Relaxed structures from a DFT study of the aqueous equilibrium [Pd(NH3)(H2O)3]²⁺ ⇌ [Pd(NH3)(OH)(H2O)2]⁺ + H⁺

They can include metastable forms and fragments. Learned potentials proposed many of the starting structures.

A dissolved species (9 H, 1 N, 3 O and 1 Pd atoms, charge +2, singlet), relaxed in B3LYP-D4 in a continuum of water:
14
pbc="F F F"
Pd -0.018 -0.085 -0.15
N 0.176 -0.021 1.849
H 0.207 0.951 2.179
H -0.612 -0.485 2.315
H 1.04 -0.484 2.151
O -1.998 0.428 -0.032
O -0.205 -0.21 -2.22
O 1.957 -0.629 -0.283
H -2.141 1.319 0.337
H -2.519 -0.178 0.527
H 0.485 0.281 -2.702
H -1.055 0.137 -2.547
H 2.547 0.144 -0.348
H 2.137 -1.167 -1.076

A dissolved species (9 H, 1 N, 3 O and 1 Pd atoms, charge +2, singlet), relaxed in B3LYP-D4 in a continuum of water:
14
pbc="F F F"
Pd -0.038 0.083 -0.049
N 0.194 -1.84 -0.59
H 1.188 -2.09 -0.64
H -0.228 -2.023 -1.507
H -0.253 -2.464 0.092
O -1.986 0.001 -0.691
O 1.93 0.101 0.531
O -0.326 2.074 0.485
H -2.436 0.86 -0.586
H 2.457 0.746 0.024
H 0.412 2.651 0.22
H 2.031 0.356 1.467
H -0.415 2.189 1.449
H -2.532 -0.645 -0.206

A dissolved species with 12 outer waters (33 H, 1 N, 15 O and 1 Pd atoms, charge +2, singlet), relaxed in B3LYP-D4 in a continuum of water:
50
pbc="F F F"
Pd -1.039 -0.494 -0.808
N -1.154 -2.462 -1.263
H -1.108 -3.024 -0.407
H -0.376 -2.763 -1.875
H -2.036 -2.688 -1.732
O -3.004 -0.309 -1.339
O 0.915 -0.771 -0.322
O -0.92 1.524 -0.341
H -3.294 0.647 -1.312
H 1.49 -0.766 -1.156
H -0.042 1.919 -0.656
H 1.278 -0.067 0.311
H -0.885 1.644 0.652
H -3.592 -0.823 -0.71
O 1.182 -3.365 -2.827
H 1.165 -3.884 -3.644
H 1.622 -3.938 -2.145
O 3.022 -1.163 2.793
H 2.791 -1.255 3.73
H 2.531 -1.884 2.334
O 1.422 2.543 -0.922
H 1.896 2.079 -0.207
H 1.345 3.479 -0.608
O 2.367 -4.709 -0.788
H 2.01 -5.593 -0.61
H 2.084 -4.156 -0.019
O -0.379 4.689 2.385
H -1.242 5.136 2.373
H 0.072 5.043 3.169
O 1.122 5.084 0.05
H 0.619 5.666 -0.54
H 0.568 5.003 0.86
O -0.534 1.959 2.256
H -1.1 1.59 2.951
H -0.524 2.939 2.394
O 1.567 -2.969 1.208
H 0.784 -3.303 1.671
H 1.239 -2.231 0.64
O 1.891 0.916 1.405
H 2.321 0.263 2.01
H 1.098 1.262 1.873
O -4.457 -1.806 0.291
H -4.265 -1.633 1.227
H -5.417 -1.689 0.211
O -3.425 2.317 -1.169
H -2.476 2.342 -0.914
H -3.476 2.771 -2.025
O 2.331 -0.941 -2.498
H 2.05 -0.31 -3.179
H 1.963 -1.818 -2.779

A dissolved species (8 H, 1 N, 3 O and 1 Pd atoms, charge +1, singlet), relaxed in B3LYP-D4 in a continuum of water:
13
pbc="F F F"
Pd -0.072 -0.318 -0.07
N 0.353 0.952 1.451
H 1.36 0.973 1.644
H -0.121 0.684 2.32
H 0.063 1.91 1.225
O -0.567 -1.654 -1.621
O -0.383 1.269 -1.426
O 0.202 -1.894 1.064
H -0.284 -2.564 -1.424
H 0.388 1.857 -1.511
H 0.339 -1.637 1.988
H -1.121 1.849 -1.168
H -0.156 -1.427 -2.473

A dissolved species (8 H, 1 N, 3 O and 1 Pd atoms, charge +1, singlet), relaxed in B3LYP-D4 in a continuum of water:
13
pbc="F F F"
Pd 0.291 -0.173 0.037
N -0.774 0.862 -1.341
H -1.763 0.59 -1.324
H -0.73 1.87 -1.155
H -0.429 0.71 -2.294
O 1.949 -0.018 -1
O 1.406 -1.281 1.438
O -1.404 -0.446 1.267
H 2.36 -1.107 1.357
H -2.118 -0.942 0.828
H 1.845 0.618 -1.724
H 1.177 -1.074 2.361
H -1.811 0.391 1.552

A dissolved species (8 H, 1 N, 3 O and 1 Pd atoms, charge +1, singlet), relaxed in B3LYP-D4 in a continuum of water:
13
pbc="F F F"
Pd 0.129 -0.215 -0.026
N -1.533 0.493 -0.945
H -1.651 1.497 -0.775
H -2.372 0.023 -0.589
H -1.507 0.352 -1.96
O 1.819 -0.989 0.961
O -0.192 1.14 1.564
O 0.486 -1.492 -1.471
H -0.319 -1.66 -1.984
H 2.195 -1.74 0.468
H 0.297 0.89 2.367
H 2.541 -0.342 1.042
H 0.107 2.042 1.35

A dissolved species (8 H, 1 N, 3 O and 1 Pd atoms, charge +1, singlet), relaxed in B3LYP-D4 in a continuum of water:
13
pbc="F F F"
Pd 0.221 -0.171 -0.046
N -1.677 -0.456 -0.697
H -1.917 -1.445 -0.818
H -2.355 -0.054 -0.041
H -1.814 0.005 -1.602
O -0.104 1.916 -0.149
O 2.21 0.128 0.568
O 0.597 -2.095 0.01
H 2.598 -0.697 0.91
H -0.563 2.262 0.637
H -0.222 -2.596 0.148
H 0.725 2.424 -0.206
H 2.302 0.779 1.286

A dissolved species with 12 outer waters (32 H, 1 N, 15 O and 1 Pd atoms, charge +1, singlet), relaxed in B3LYP-D4 in a continuum of water:
49
pbc="F F F"
Pd 0.435 -0.128 -0.652
N 0.884 1.02 0.954
H 1.89 1.214 0.969
H 0.64 0.549 1.831
H 0.358 1.904 0.916
O -0.101 -1.289 -2.32
O 0.879 1.422 -1.968
O 0.061 -1.691 0.531
H -0.125 -2.259 -2.097
H 1.656 1.971 -1.647
H -0.174 -1.4 1.441
H 0.068 1.995 -2.051
H 0.525 -1.127 -3.074
O 2.759 -2.064 0.862
H 1.771 -1.993 0.784
H 2.921 -2.388 1.76
O -0.345 -3.678 -1.157
H -0.216 -3.083 -0.368
H 0.421 -4.271 -1.163
O 3.104 2.547 -1.112
H 3.443 1.814 -0.544
H 3.004 3.304 -0.516
O 3.908 0.418 0.449
H 4.564 0.536 1.151
H 3.501 -0.471 0.608
O -0.618 -0.624 3.024
H -0.971 -1.307 3.637
H -1.384 -0.06 2.776
O -2.597 1.017 1.961
H -2.182 1.798 1.515
H -3.369 1.357 2.436
O 1.6 -0.251 -4.108
H 1.434 0.539 -3.55
H 1.225 -0.035 -4.975
O -2.81 -1.116 0.189
H -2.808 -0.361 0.821
H -1.893 -1.458 0.238
O -1.294 3.029 0.658
H -1.528 3.942 0.882
H -1.448 2.942 -0.315
O -2.628 0.05 -2.314
H -1.818 -0.431 -2.575
H -2.801 -0.319 -1.412
O -1.552 2.505 -2.016
H -1.898 3.124 -2.675
H -2.032 1.64 -2.152
O -1.628 -2.579 4.73
H -1.843 -3.39 4.241
H -0.985 -2.864 5.398
